Relaxed structures: SnSe on WS2

In the stack, the two sheets are strained by up to about 3% to share a cell.

The stack (S34Se16Sn16W17), relaxed in r2SCAN+rVV10:
83
Lattice="8.372 0 0 -0.3007 17.8043 0 0 0 23.3644" pbc="T T F"
S 1.805 0.353 7.006
S 7.198 1.398 7.008
S 4.229 2.444 7.012
S 1.255 3.492 7.013
S 6.656 4.539 7.012
S 3.682 5.585 7.011
S 0.707 6.629 7.008
S 6.109 7.681 7.007
S 3.134 8.726 7.002
S 0.163 9.774 6.995
S 5.559 10.82 6.996
S 2.596 11.872 6.991
S 7.988 12.919 6.99
S 5.019 13.969 6.99
S 2.045 15.013 6.998
S 7.45 16.063 6.996
S 4.47 17.111 7.001
W 0.793 11.519 8.548
W 6.187 12.561 8.55
W 5.4 1.04 8.57
W 2.431 2.089 8.572
W 7.828 3.136 8.573
W 4.855 4.183 8.573
W 1.88 5.232 8.574
W 7.28 6.281 8.572
W 4.308 7.33 8.567
W 1.333 8.373 8.561
W 6.734 9.424 8.56
W 3.76 10.468 8.559
W 3.221 13.611 8.554
W 0.244 14.654 8.556
W 5.65 15.705 8.552
W 2.673 16.748 8.563
W -0.296 17.797 8.563
S 1.803 0.346 10.13
S 7.203 1.389 10.128
S 4.229 2.442 10.141
S 1.257 3.489 10.135
S 6.654 4.541 10.137
S 3.683 5.591 10.128
S 0.706 6.637 10.136
S 6.109 7.691 10.13
S 3.128 8.731 10.124
S 0.166 9.789 10.11
S 5.557 10.826 10.12
S 2.591 11.877 10.117
S 7.985 12.912 10.108
S 5.023 13.969 10.109
S 2.043 15.004 10.12
S 7.448 16.056 10.123
S 4.475 17.094 10.12
Sn 0.281 0.344 13.442
Sn 0.21 4.798 13.44
Sn 4.407 4.778 13.449
Sn 4.339 9.246 13.447
Sn 4.466 0.357 13.462
Sn 0.139 9.214 13.474
Sn 0.074 13.707 13.47
Sn 4.233 13.681 13.466
Se 2.369 2.235 13.668
Se 6.574 2.247 13.683
Se 2.324 6.683 13.663
Se 6.493 6.676 13.676
Se 2.226 11.113 13.675
Se 6.441 11.147 13.674
Se 2.169 15.613 13.693
Se 6.323 15.574 13.667
Se 4.517 0.003 16.147
Se 4.434 4.447 16.137
Se 0.257 4.453 16.129
Se 4.367 8.903 16.131
Se 4.285 13.346 16.149
Se 0.105 13.355 16.149
Se 0.021 17.8 16.126
Se 0.176 8.896 16.161
Sn 2.343 2.57 16.358
Sn 6.532 2.568 16.365
Sn 2.273 7.014 16.355
Sn 6.458 7.016 16.365
Sn 2.195 11.463 16.364
Sn 6.385 11.468 16.362
Sn 2.121 15.924 16.372
Sn 6.302 15.92 16.356
